Relaxed structures from a DFT study of F on O's site in a stack of monoclinic ZrO2(010) between TiN(001) electrodes with 5.5 more O per nm²

They can include metastable forms and reference structures, such as a clean host or a free molecule. Learned potentials proposed many of the starting structures, and made any amorphous part.

A periodic cell (FN60O123Ti60Zr56), relaxed in r2SCAN:
300
Lattice="10.6607 0 0 3.6445 10.1684 0 0.5174 -0.2549 30.6042" pbc="T T T"
Ti 5.833 7.68 0.015
N 11.251 2.233 0.124
N 11.959 6.378 0.147
Ti 9.873 6.636 0.062
N 6.118 9.828 0.114
N 8.936 0.396 0.2
N 4.839 1.289 0.154
N 7.214 3.013 0.165
N 3.054 3.865 0.204
N 5.409 5.601 0.201
N 7.843 7.216 0.237
N 3.681 8.113 0.203
N 10.227 8.92 0.228
N 9.571 4.674 0.254
Ti 11.326 2.127 2.149
N 0.364 0.057 2.231
Ti 8.979 0.472 2.203
N 6.885 0.894 2.201
Ti 4.798 1.322 2.191
N 2.736 1.736 2.209
N 9.262 2.565 2.207
Ti 7.208 2.993 2.222
N 5.119 3.44 2.178
Ti 3.038 3.801 2.235
N 11.657 4.263 2.181
N 7.5 5.115 2.229
N 3.368 5.997 2.194
N 9.903 6.794 2.22
N 5.762 7.692 2.202
Ti 3.687 8.165 2.22
N 12.281 8.512 2.2
N 8.15 9.36 2.168
Ti 6.056 9.86 2.187
Ti 9.582 4.644 2.264
Ti 5.422 5.556 2.268
Ti 11.976 6.389 2.256
Ti 7.838 7.224 2.276
Ti 10.231 8.953 2.265
N 8.951 0.469 4.35
N 4.811 1.307 4.316
Ti 2.74 1.722 4.346
N 11.34 2.153 4.328
Ti 9.281 2.566 4.35
N 7.202 3.003 4.332
Ti 5.117 3.423 4.332
N 3.057 3.847 4.335
Ti 11.667 4.247 4.316
N 5.439 5.557 4.344
Ti 3.371 5.976 4.316
N 11.968 6.383 4.339
Ti 5.752 7.688 4.322
N 3.686 8.102 4.35
N 10.211 8.932 4.345
Ti 8.144 9.367 4.289
N 6.07 9.79 4.318
Ti 0.35 0.063 4.382
Ti 6.89 0.89 4.351
N 9.588 4.679 4.356
Ti 7.506 5.108 4.352
Ti 9.899 6.799 4.35
N 7.825 7.238 4.358
Ti 12.282 8.524 4.361
Ti 4.815 1.267 6.423
Ti 7.227 2.997 6.434
Ti 3.047 3.85 6.45
Ti 9.594 4.644 6.446
Ti 5.425 5.583 6.429
Ti 11.991 6.364 6.429
Ti 7.807 7.267 6.439
Ti 10.178 8.945 6.437
N 8.134 9.352 6.447
N 0.335 0.045 6.516
Ti 8.945 0.504 6.465
N 6.886 0.887 6.486
N 2.756 1.709 6.493
Ti 11.336 2.167 6.489
N 9.278 2.57 6.496
N 5.139 3.429 6.454
N 11.662 4.264 6.512
N 7.513 5.121 6.476
N 3.372 5.976 6.503
N 9.893 6.795 6.494
N 5.744 7.672 6.494
Ti 3.689 8.078 6.457
N 12.273 8.522 6.504
Ti 6.075 9.768 6.452
N 4.875 1.361 8.399
N 3.116 3.776 8.426
N 5.454 5.53 8.441
N 11.964 6.434 8.434
N 5.977 9.774 8.417
N 11.383 2.127 8.478
N 7.214 3.001 8.522
N 9.563 4.654 8.485
N 7.849 7.24 8.516
N 10.178 8.913 8.469
N 8.922 0.524 8.608
Ti 5.115 3.452 8.596
Ti 9.917 6.708 8.638
N 3.662 8.092 8.581
Ti 0.291 0.121 8.73
Ti 6.889 0.957 8.667
Ti 7.45 5.118 8.724
Ti 12.237 8.467 8.678
Ti 2.906 1.518 8.836
Ti 5.715 7.72 8.812
Ti 11.757 4.245 8.922
Ti 3.354 5.983 8.901
Ti 9.341 2.674 9.05
Ti 8.268 9.173 9.044
O 3.678 0.418 10.254
O 2.158 5.068 10.321
O 5.02 3.413 10.547
O 10.719 3.549 10.484
O 10.149 6.256 10.518
O 6.152 8.16 10.531
O 6.786 0.841 10.608
O 7.455 5.018 10.559
O 4.329 6.23 10.593
O 11.997 8.59 10.576
O 10.716 0.55 10.655
F 2.433 2.411 10.656
O 8.929 8.629 10.749
O 8.583 2.524 10.948
Zr 8.751 0.294 11.491
Zr 9.152 4.665 11.55
Zr 3.596 4.573 11.643
Zr 6.42 2.555 11.835
Zr 11.45 2.145 11.997
Zr 10.588 7.621 11.972
Zr 7.854 9.834 11.955
Zr 5.266 7.315 12.139
O 4.877 1.35 12.787
O 9.108 6.295 12.846
O 10.023 1.116 13.014
O 2.276 3.598 13.004
O 3.717 6.135 12.984
O 12.045 8.915 13.049
O 2.143 1.005 13.106
O 10.333 3.644 13.107
O 5.003 3.745 13.129
O 7.67 3.744 13.097
O 7.451 1.157 13.153
O 4.149 8.656 13.153
O 6.747 8.657 13.168
O 9.399 8.851 13.234
O 11.671 6.356 13.279
O 6.404 6.218 13.383
Zr 3.589 2.334 14.131
Zr 13.301 7.472 14.103
Zr 8.894 2.381 14.202
Zr 8.043 7.341 14.222
Zr 6.227 4.594 14.627
Zr 11.575 4.68 14.573
Zr 5.349 9.674 14.587
Zr 10.73 9.745 14.633
O 3.441 0.617 15.273
O 8.709 0.691 15.411
O 7.895 5.702 15.412
O 2.53 5.759 15.356
O 2.132 3.242 15.654
O 4.781 3.237 15.66
O 7.461 3.214 15.727
O 10.143 3.281 15.668
O 3.902 8.343 15.677
O 6.568 8.33 15.736
O 9.258 8.325 15.715
O 11.911 8.351 15.688
O 0.771 0.672 15.974
O 6.062 0.679 15.991
O 5.244 5.722 16.037
O 10.572 5.751 15.999
Zr 3.541 4.646 16.744
Zr 8.906 4.621 16.809
Zr 8.02 9.711 16.766
Zr 13.37 9.723 16.772
Zr 6.175 2.344 17.227
Zr 11.531 2.354 17.196
Zr 5.321 7.427 17.221
Zr 10.661 7.437 17.216
O 4.457 1.261 17.913
O 9.822 1.273 17.926
O 3.606 6.348 17.92
O 8.965 6.343 17.941
O 2.292 3.728 18.235
O 12.105 8.814 18.246
O 4.958 3.733 18.325
O 7.628 3.725 18.279
O 10.301 3.737 18.324
O 4.107 8.827 18.329
O 6.773 8.811 18.267
O 9.436 8.827 18.332
O 1.802 1.256 18.648
O 7.127 1.253 18.662
O 6.273 6.341 18.676
O 11.606 6.345 18.672
Zr 3.517 2.341 19.375
Zr 8.859 2.331 19.385
Zr 7.999 7.422 19.389
Zr 13.333 7.426 19.383
Zr 6.232 4.62 19.83
Zr 11.562 4.628 19.823
Zr 5.38 9.708 19.826
Zr 10.705 9.704 19.827
O 3.467 0.612 20.518
O 8.793 0.611 20.521
O 2.637 5.691 20.517
O 7.962 5.69 20.525
O 2.127 3.229 20.927
O 4.794 3.221 20.868
O 10.117 3.229 20.863
O 3.945 8.305 20.871
O 6.603 8.309 20.938
O 9.272 8.303 20.873
O 11.936 8.308 20.926
O 7.46 3.23 20.962
O 0.778 0.622 21.262
O 6.133 0.604 21.287
O 5.303 5.685 21.302
O 10.622 5.689 21.292
Zr 3.572 4.606 21.995
Zr 8.898 4.605 22.01
Zr 8.038 9.689 21.994
Zr 13.382 9.698 21.988
Zr 6.188 2.338 22.437
Zr 11.509 2.352 22.426
Zr 5.342 7.406 22.449
Zr 10.663 7.415 22.426
O 4.48 1.232 23.134
O 3.613 6.321 23.144
O 8.933 6.334 23.142
O 9.797 1.24 23.175
O 2.302 3.731 23.484
O 7.652 3.72 23.539
O 10.306 3.733 23.53
O 4.088 8.788 23.52
O 6.763 8.779 23.482
O 9.427 8.795 23.528
O 12.092 8.804 23.462
O 4.976 3.712 23.551
O 1.814 1.242 23.807
O 7.149 1.274 23.88
O 6.259 6.308 23.931
O 11.621 6.323 23.877
Zr 3.516 2.314 24.58
Zr 8.887 2.337 24.641
Zr 7.969 7.374 24.61
Zr 13.302 7.38 24.588
Zr 5.31 9.732 25.017
Zr 10.676 9.72 24.975
Zr 6.273 4.57 25.104
Zr 11.597 4.63 25.079
O 3.336 0.619 25.728
O 7.919 5.722 25.832
O 8.644 0.701 25.873
O 2.615 5.688 25.872
O 3.84 8.306 26.047
O 4.829 3.132 26.081
O 2.185 3.175 26.135
O 10.213 3.281 26.051
O 9.202 8.294 26.085
O 11.883 8.388 26.09
O 6.489 8.347 26.192
O 5.88 0.548 26.338
O 11.244 0.673 26.313
O 7.523 3.241 26.303
O 10.566 5.842 26.408
O 5.193 5.604 26.466
Zr 7.899 9.664 27.207
Zr 13.311 9.674 27.244
Zr 3.608 4.417 27.282
Zr 9.079 4.669 27.277
Zr 5.118 7.335 27.525
Zr 6.218 2.121 27.562
Zr 11.562 2.251 27.638
Zr 10.581 7.643 27.597
O 4.434 1.139 28.378
O 4.198 8.917 28.471
O 10.029 3.303 28.579
O 2.062 3.778 28.637
O 12.259 8.372 28.638
O 2.087 0.798 28.666
O 7.437 0.949 28.686
O 10.212 0.973 28.702
O 5.279 3.511 28.71
O 3.894 5.986 28.669
O 9.134 8.779 28.669
O 7.771 4.809 28.774
O 10.139 6.154 28.818
O 6.57 7.577 28.802
Ti 0.762 -0.125 29.969
Ti 3.356 1.219 30.055
Ti 9.798 2.381 30.258
Ti 7.388 0.743 30.483
Ti 12.297 3.991 30.533
Ti 7.96 4.865 30.535
Ti 12.68 8.281 30.549
Ti 5.518 3.317 30.587
Ti 3.888 5.874 30.575
Ti 8.805 8.999 30.597

A periodic cell (FN60O123Ti60Zr56), relaxed in r2SCAN:
300
Lattice="10.6607 0 0 3.6445 10.1684 0 0.5174 -0.2549 30.6042" pbc="T T T"
Ti 5.78 7.646 0.022
N 11.196 2.214 0.131
N 11.914 6.348 0.141
Ti 9.827 6.614 0.06
N 6.07 9.804 0.112
N 8.892 0.374 0.196
N 4.798 1.251 0.164
N 7.166 2.986 0.167
N 3.008 3.828 0.205
N 9.523 4.648 0.25
N 5.363 5.569 0.2
N 7.8 7.189 0.237
N 3.633 8.083 0.2
N 10.178 8.891 0.224
Ti 11.275 2.096 2.147
N 0.313 0.026 2.226
Ti 8.931 0.444 2.199
N 6.833 0.861 2.201
Ti 4.743 1.286 2.194
N 2.682 1.704 2.214
N 9.209 2.535 2.21
Ti 7.152 2.957 2.218
N 5.065 3.403 2.181
Ti 2.987 3.763 2.236
N 11.604 4.232 2.181
N 7.448 5.081 2.226
N 3.316 5.96 2.19
Ti 11.927 6.352 2.247
N 9.853 6.759 2.212
N 5.712 7.658 2.195
Ti 3.636 8.136 2.215
N 12.229 8.48 2.189
N 8.098 9.325 2.174
Ti 6.005 9.83 2.184
Ti 9.528 4.608 2.256
Ti 5.369 5.516 2.264
Ti 7.785 7.194 2.274
Ti 10.178 8.928 2.26
N 8.893 0.434 4.338
Ti 6.833 0.863 4.349
N 4.754 1.27 4.32
N 11.277 2.119 4.327
Ti 9.222 2.539 4.348
N 7.142 2.966 4.336
Ti 5.058 3.382 4.336
N 3 3.814 4.34
Ti 11.61 4.223 4.316
Ti 7.446 5.062 4.342
N 5.38 5.513 4.345
Ti 3.316 5.94 4.308
N 11.913 6.349 4.329
Ti 9.841 6.754 4.333
N 7.768 7.195 4.348
Ti 5.696 7.64 4.304
N 3.632 8.061 4.34
Ti 12.227 8.481 4.343
N 10.157 8.895 4.328
Ti 8.09 9.335 4.315
N 6.013 9.747 4.301
Ti 0.294 0.024 4.384
Ti 2.676 1.687 4.367
N 9.528 4.645 4.353
Ti 4.76 1.251 6.422
Ti 2.981 3.826 6.446
Ti 5.358 5.531 6.444
Ti 11.928 6.328 6.42
Ti 7.727 7.178 6.415
Ti 3.639 8.017 6.441
Ti 10.151 8.878 6.396
N 8.086 9.299 6.449
Ti 6.009 9.685 6.414
N 0.28 -0.009 6.511
Ti 8.876 0.461 6.455
N 6.818 0.849 6.484
N 2.681 1.667 6.479
Ti 11.259 2.149 6.481
N 9.213 2.541 6.5
Ti 7.156 2.969 6.452
N 5.062 3.37 6.475
N 11.599 4.234 6.512
Ti 9.528 4.622 6.451
N 7.443 5.072 6.475
N 3.313 5.933 6.498
N 9.823 6.758 6.472
N 5.684 7.612 6.46
N 12.221 8.475 6.479
N 5.39 5.466 8.447
N 11.881 6.403 8.417
N 10.161 8.844 8.428
N 6.017 9.679 8.392
N 8.861 0.458 8.549
N 4.744 1.255 8.495
N 11.295 2.077 8.48
N 7.14 2.956 8.516
N 3.006 3.74 8.475
N 9.489 4.65 8.485
N 7.741 7.176 8.532
Ti 0.203 -0.008 8.649
Ti 2.679 1.527 8.648
N 3.62 8.063 8.575
Ti 6.849 0.918 8.686
Ti 5.001 3.352 8.658
Ti 9.805 6.713 8.655
Ti 12.127 8.432 8.676
Ti 8.187 9.234 8.668
Ti 7.358 5.072 8.771
Ti 11.778 4.368 8.937
Ti 3.384 6.041 8.931
Ti 9.342 2.69 9.008
Ti 5.712 7.722 8.963
O 2.26 5.354 10.331
O 10.766 3.612 10.429
O 2.458 1.032 10.483
O 5.009 3.438 10.546
O 10.005 6.384 10.518
O 8.489 9.24 10.45
O 10.569 0.37 10.592
O 6.841 0.882 10.58
O 7.453 4.904 10.594
O 4.506 6.329 10.615
O 6.013 8.429 10.626
O 11.937 8.552 10.574
O 8.676 2.512 10.89
F 2.43 3.157 11.259
Zr 8.688 0.252 11.502
Zr 9.22 4.635 11.591
Zr 3.671 -0.021 11.701
Zr 11.464 1.91 11.692
Zr 3.669 4.692 11.733
Zr 6.488 2.617 11.803
Zr 10.753 7.525 12.087
Zr 5.323 7.412 12.226
O 4.779 1.399 12.601
O 10.019 1.109 12.918
O 9.244 6.229 12.914
O 7.435 1.206 13.144
O 10.528 3.606 13.051
O 5.218 3.782 13.098
O 7.832 3.763 13.075
O 3.837 6.249 13.066
O 12.14 8.926 13.074
O 2.109 1.145 13.152
O 6.828 8.802 13.156
O 9.545 8.773 13.157
O 11.826 6.349 13.302
O 4.217 8.75 13.251
O 2.649 3.945 13.446
O 6.544 6.293 13.353
Zr 3.725 2.399 14.139
Zr 9.029 2.391 14.164
Zr 8.144 7.438 14.16
Zr 13.384 7.528 14.208
Zr 11.688 4.634 14.594
Zr 6.339 4.678 14.641
Zr 10.754 9.781 14.6
Zr 5.415 9.763 14.651
O 3.485 0.691 15.307
O 8.77 0.72 15.377
O 7.969 5.796 15.412
O 2.56 5.859 15.481
O 4.87 3.311 15.659
O 7.541 3.281 15.716
O 10.21 3.311 15.654
O 3.963 8.401 15.749
O 6.632 8.389 15.736
O 9.313 8.396 15.69
O 11.949 8.411 15.701
O 2.195 3.276 15.801
O 0.8 0.733 16.009
O 6.111 0.741 15.963
O 5.301 5.788 16.026
O 10.628 5.784 16.008
Zr 3.6 4.694 16.772
Zr 8.97 4.674 16.778
Zr 8.079 9.76 16.768
Zr 13.399 9.786 16.793
Zr 6.242 2.398 17.214
Zr 11.587 2.408 17.243
Zr 5.381 7.479 17.233
Zr 10.719 7.457 17.208
O 4.521 1.306 17.919
O 9.853 1.316 17.949
O 9.021 6.382 17.946
O 3.7 6.378 17.978
O 2.355 3.783 18.312
O 5.021 3.769 18.33
O 7.68 3.768 18.276
O 10.349 3.784 18.333
O 12.156 8.849 18.261
O 6.826 8.853 18.274
O 9.488 8.864 18.325
O 4.155 8.873 18.357
O 1.857 1.291 18.668
O 7.173 1.29 18.657
O 6.339 6.378 18.678
O 11.666 6.381 18.678
Zr 3.575 2.372 19.382
Zr 8.892 2.379 19.387
Zr 8.052 7.455 19.381
Zr 13.383 7.461 19.39
Zr 6.278 4.661 19.828
Zr 11.612 4.665 19.834
Zr 5.423 9.741 19.839
Zr 10.747 9.742 19.822
O 3.505 0.644 20.535
O 8.821 0.653 20.534
O 8.004 5.725 20.534
O 2.664 5.737 20.553
O 4.833 3.254 20.877
O 10.155 3.261 20.872
O 3.983 8.335 20.892
O 6.641 8.339 20.948
O 9.312 8.336 20.875
O 11.97 8.347 20.937
O 2.167 3.26 20.954
O 7.493 3.265 20.967
O 6.162 0.636 21.287
O 0.804 0.653 21.268
O 5.334 5.716 21.304
O 10.649 5.722 21.301
Zr 3.603 4.631 22
Zr 8.929 4.633 22.011
Zr 8.071 9.711 21.997
Zr 13.407 9.728 21.988
Zr 6.216 2.364 22.433
Zr 11.536 2.381 22.426
Zr 5.369 7.434 22.447
Zr 10.692 7.445 22.421
O 4.509 1.253 23.144
O 9.822 1.261 23.187
O 3.647 6.339 23.161
O 8.96 6.357 23.153
O 7.675 3.741 23.546
O 2.325 3.756 23.5
O 10.327 3.754 23.538
O 4.11 8.809 23.525
O 6.787 8.798 23.494
O 9.451 8.817 23.53
O 12.117 8.826 23.473
O 5 3.732 23.558
O 1.834 1.26 23.808
O 7.174 1.292 23.881
O 6.282 6.326 23.938
O 11.641 6.341 23.881
Zr 3.532 2.332 24.573
Zr 8.903 2.351 24.639
Zr 7.989 7.385 24.606
Zr 13.319 7.391 24.581
Zr 5.321 9.748 25.014
Zr 10.695 9.738 24.974
Zr 6.285 4.585 25.102
Zr 11.609 4.644 25.079
O 3.338 0.639 25.729
O 7.927 5.741 25.848
O 8.65 0.716 25.887
O 2.623 5.698 25.879
O 3.846 8.315 26.046
O 4.833 3.14 26.085
O 2.184 3.181 26.143
O 10.218 3.299 26.058
O 9.218 8.314 26.083
O 11.888 8.396 26.096
O 6.494 8.366 26.209
O 5.886 0.572 26.332
O 11.241 0.677 26.312
O 7.526 3.253 26.307
O 10.573 5.854 26.411
O 5.195 5.603 26.472
Zr 7.91 9.69 27.182
Zr 13.309 9.667 27.238
Zr 3.598 4.417 27.278
Zr 9.075 4.678 27.282
Zr 5.117 7.333 27.515
Zr 6.218 2.142 27.559
Zr 11.545 2.253 27.63
Zr 10.578 7.635 27.588
O 4.422 1.136 28.385
O 4.194 8.91 28.474
O 10.006 3.287 28.577
O 2.034 3.779 28.64
O 12.244 8.362 28.642
O 2.065 0.804 28.674
O 7.403 0.938 28.693
O 10.192 0.961 28.703
O 5.248 3.505 28.715
O 3.869 5.983 28.665
O 9.1 8.761 28.668
O 7.745 4.772 28.773
O 10.098 6.147 28.811
O 6.542 7.525 28.821
Ti 0.734 -0.14 29.971
Ti 3.331 1.199 30.054
Ti 9.759 2.349 30.244
Ti 7.339 0.713 30.484
Ti 12.25 3.969 30.52
Ti 7.919 4.835 30.532
Ti 5.475 3.299 30.587
Ti 3.84 5.847 30.56
Ti 12.645 8.259 30.55
Ti 8.761 8.956 30.56

A periodic cell (FN60O123Ti60Zr56), relaxed in r2SCAN:
300
Lattice="10.6607 0 0 3.6445 10.1684 0 0.5174 -0.2549 30.6042" pbc="T T T"
Ti 5.805 7.745 0.02
N 11.203 2.304 0.135
N 11.928 6.438 0.141
Ti 9.844 6.695 0.07
N 6.093 9.89 0.115
N 8.909 0.469 0.206
N 4.812 1.355 0.16
N 7.181 3.079 0.172
N 3.022 3.947 0.205
N 5.385 5.664 0.185
N 7.821 7.281 0.228
N 3.65 8.186 0.188
N 10.198 8.99 0.23
N 9.537 4.736 0.262
Ti 11.295 2.204 2.141
N 0.333 0.133 2.23
Ti 8.948 0.556 2.205
N 6.851 0.97 2.203
Ti 4.758 1.396 2.197
N 2.698 1.817 2.216
N 9.228 2.64 2.225
Ti 7.174 3.065 2.221
N 5.081 3.514 2.178
Ti 3.002 3.872 2.224
N 11.622 4.336 2.178
N 7.467 5.187 2.223
N 3.335 6.068 2.186
Ti 11.941 6.453 2.248
N 9.871 6.863 2.208
N 5.73 7.765 2.183
Ti 3.656 8.244 2.207
N 12.249 8.585 2.188
N 8.116 9.435 2.169
Ti 6.026 9.935 2.191
Ti 9.543 4.707 2.253
Ti 5.391 5.626 2.258
Ti 7.804 7.302 2.267
Ti 10.192 9.04 2.264
N 8.917 0.548 4.33
N 4.77 1.396 4.313
N 11.3 2.237 4.329
N 7.162 3.089 4.331
Ti 5.072 3.508 4.326
N 3.016 3.938 4.347
Ti 11.631 4.352 4.312
Ti 7.47 5.187 4.339
N 5.403 5.632 4.334
Ti 3.335 6.058 4.303
N 11.928 6.471 4.34
Ti 9.854 6.882 4.322
N 7.783 7.323 4.342
Ti 5.71 7.763 4.291
N 3.65 8.177 4.333
Ti 12.246 8.591 4.341
N 10.172 9.018 4.324
Ti 8.104 9.461 4.307
N 6.032 9.873 4.31
Ti 0.317 0.134 4.381
Ti 6.853 0.988 4.354
Ti 2.692 1.817 4.369
Ti 9.248 2.657 4.389
N 9.548 4.773 4.359
Ti 8.924 0.555 6.433
Ti 4.764 1.409 6.407
Ti 7.182 3.11 6.43
N 11.617 4.37 6.436
Ti 5.396 5.646 6.422
Ti 11.914 6.444 6.431
Ti 7.74 7.326 6.419
N 5.7 7.748 6.448
Ti 3.667 8.134 6.441
Ti 10.143 9.017 6.384
Ti 6.02 9.827 6.425
N 0.31 0.115 6.498
N 6.848 0.988 6.483
N 2.695 1.815 6.496
Ti 11.308 2.298 6.473
N 9.248 2.675 6.523
N 5.086 3.503 6.46
Ti 2.983 3.987 6.507
Ti 9.578 4.788 6.479
N 7.484 5.202 6.47
N 3.329 6.064 6.511
N 9.83 6.911 6.451
N 12.231 8.602 6.469
N 8.09 9.456 6.451
N 4.769 1.444 8.445
N 5.446 5.528 8.402
N 10.164 9.061 8.407
N 8.91 0.549 8.536
N 11.317 2.183 8.517
N 7.169 3.093 8.5
N 3.062 3.907 8.49
N 11.827 6.576 8.475
N 7.688 7.365 8.476
N 3.643 8.188 8.505
N 6.023 9.862 8.454
Ti 6.905 1.035 8.629
N 9.572 4.811 8.569
Ti 12.144 8.597 8.623
Ti 0.259 0.071 8.678
Ti 2.623 1.754 8.661
Ti 9.362 2.698 8.692
Ti 5.037 3.447 8.658
Ti 7.415 5.13 8.747
Ti 8.152 9.533 8.677
Ti 9.693 7.029 8.756
Ti 3.525 6.157 8.857
Ti 5.77 7.801 8.996
Ti 11.629 4.843 9.309
O 2.551 5.674 10.369
O 4.751 6.661 10.359
O 8.534 9.873 10.403
O 9.455 7.347 10.46
O 11.973 8.544 10.543
O 10.671 0.25 10.636
O 7.163 1.177 10.597
O 2.521 1.34 10.618
O 4.939 3.396 10.633
O 7.447 5.047 10.559
O 9.569 2.714 10.657
O 6.206 8.548 10.709
F 1.656 3.523 10.778
O 10.813 5.366 10.912
Zr 8.752 0.117 11.525
Zr 9.078 4.552 11.618
Zr 3.503 -0.056 11.725
Zr 3.496 4.482 11.718
Zr 11.423 1.877 11.767
Zr 6.204 2.337 12.02
Zr 10.8 7.33 11.986
Zr 5.411 7.313 12.157
O 4.732 1.204 12.843
O 3.831 6.097 12.838
O 9.98 0.993 12.946
O 9.245 6.086 12.933
O 7.687 3.51 12.984
O 12.175 8.744 13.047
O 2.405 3.53 13.137
O 10.41 3.478 13.104
O 2.034 0.929 13.185
O 7.41 0.987 13.175
O 5.018 3.674 13.223
O 4.248 8.558 13.241
O 9.604 8.574 13.166
O 6.858 8.672 13.212
O 6.534 6.141 13.352
O 11.849 6.18 13.352
Zr 8.17 7.31 14.15
Zr 8.954 2.248 14.198
Zr 13.407 7.351 14.154
Zr 3.607 2.275 14.268
Zr 11.613 4.518 14.567
Zr 10.754 9.579 14.597
Zr 6.291 4.572 14.664
Zr 5.408 9.567 14.676
O 2.656 5.621 15.342
O 3.436 0.555 15.371
O 8.757 0.565 15.388
O 7.986 5.633 15.383
O 2.159 3.139 15.725
O 7.493 3.143 15.695
O 4.823 3.17 15.725
O 10.16 3.168 15.677
O 3.964 8.244 15.74
O 9.316 8.246 15.706
O 11.977 8.223 15.692
O 6.646 8.232 15.777
O 0.785 0.584 16.018
O 6.109 0.584 15.974
O 10.665 5.631 16.034
O 5.317 5.654 16.063
Zr 8.949 4.55 16.793
Zr 3.588 4.575 16.8
Zr 8.084 9.625 16.789
Zr 13.398 9.644 16.787
Zr 6.223 2.255 17.22
Zr 11.554 2.269 17.234
Zr 10.716 7.338 17.218
Zr 5.379 7.366 17.258
O 4.517 1.18 17.941
O 9.842 1.193 17.949
O 9.005 6.27 17.938
O 3.66 6.278 17.953
O 2.333 3.662 18.276
O 7.665 3.651 18.266
O 10.338 3.661 18.342
O 6.817 8.748 18.297
O 9.484 8.744 18.338
O 12.141 8.739 18.258
O 5.007 3.654 18.35
O 4.149 8.757 18.362
O 1.846 1.186 18.669
O 7.17 1.18 18.666
O 6.324 6.271 18.696
O 11.653 6.274 18.689
Zr 3.563 2.273 19.391
Zr 8.888 2.275 19.393
Zr 8.047 7.353 19.397
Zr 13.371 7.367 19.404
Zr 6.267 4.553 19.842
Zr 11.597 4.562 19.84
Zr 10.739 9.642 19.835
Zr 5.415 9.645 19.85
O 3.494 0.557 20.544
O 8.817 0.558 20.539
O 2.667 5.637 20.539
O 8.005 5.625 20.531
O 2.162 3.172 20.947
O 4.824 3.166 20.887
O 10.147 3.175 20.878
O 3.975 8.253 20.896
O 9.305 8.251 20.884
O 11.97 8.252 20.936
O 7.492 3.171 20.968
O 6.64 8.247 20.951
O 0.805 0.572 21.276
O 6.161 0.553 21.293
O 5.337 5.63 21.311
O 10.656 5.636 21.306
Zr 3.603 4.558 22.009
Zr 8.929 4.556 22.022
Zr 8.07 9.64 22.006
Zr 13.408 9.657 22
Zr 6.211 2.291 22.443
Zr 11.534 2.309 22.435
Zr 10.69 7.368 22.43
Zr 5.368 7.359 22.454
O 8.958 6.292 23.148
O 4.511 1.185 23.154
O 9.824 1.199 23.194
O 3.641 6.277 23.157
O 2.324 3.696 23.498
O 7.673 3.683 23.549
O 10.332 3.692 23.543
O 4.112 8.746 23.532
O 6.784 8.743 23.487
O 9.452 8.75 23.539
O 12.113 8.769 23.469
O 5.001 3.668 23.562
O 1.847 1.202 23.807
O 7.179 1.235 23.883
O 6.285 6.269 23.934
O 11.649 6.287 23.883
Zr 3.536 2.281 24.587
Zr 8.905 2.307 24.649
Zr 7.99 7.342 24.607
Zr 13.327 7.35 24.59
Zr 5.324 9.707 25.021
Zr 10.692 9.692 24.981
Zr 6.284 4.542 25.113
Zr 11.613 4.603 25.086
O 3.346 0.592 25.744
O 7.936 5.698 25.832
O 8.647 0.682 25.888
O 2.634 5.668 25.878
O 4.829 3.119 26.087
O 2.194 3.154 26.144
O 10.213 3.272 26.063
O 3.859 8.285 26.055
O 9.215 8.265 26.094
O 11.907 8.362 26.088
O 6.506 8.316 26.179
O 5.892 0.521 26.345
O 11.254 0.667 26.304
O 7.522 3.221 26.317
O 10.589 5.824 26.416
O 5.218 5.588 26.485
Zr 7.905 9.623 27.204
Zr 13.327 9.661 27.24
Zr 3.613 4.414 27.29
Zr 9.082 4.676 27.282
Zr 5.132 7.331 27.531
Zr 6.198 2.11 27.561
Zr 11.549 2.258 27.633
Zr 10.604 7.635 27.596
O 4.419 1.109 28.377
O 4.223 8.942 28.459
O 10.021 3.324 28.594
O 2.04 3.809 28.631
O 12.256 8.405 28.649
O 2.059 0.852 28.683
O 7.423 0.993 28.712
O 10.192 0.983 28.688
O 5.245 3.508 28.71
O 3.885 6.008 28.666
O 9.161 8.79 28.671
O 7.751 4.855 28.763
O 10.125 6.17 28.82
O 6.581 7.663 28.796
Ti 0.739 -0.093 29.96
Ti 3.353 1.252 30.045
Ti 9.773 2.412 30.257
Ti 7.358 0.8 30.506
Ti 12.269 4.056 30.514
Ti 7.929 4.925 30.522
Ti 5.497 3.376 30.59
Ti 3.862 5.929 30.573
Ti 12.656 8.342 30.57
Ti 8.792 9.045 30.565
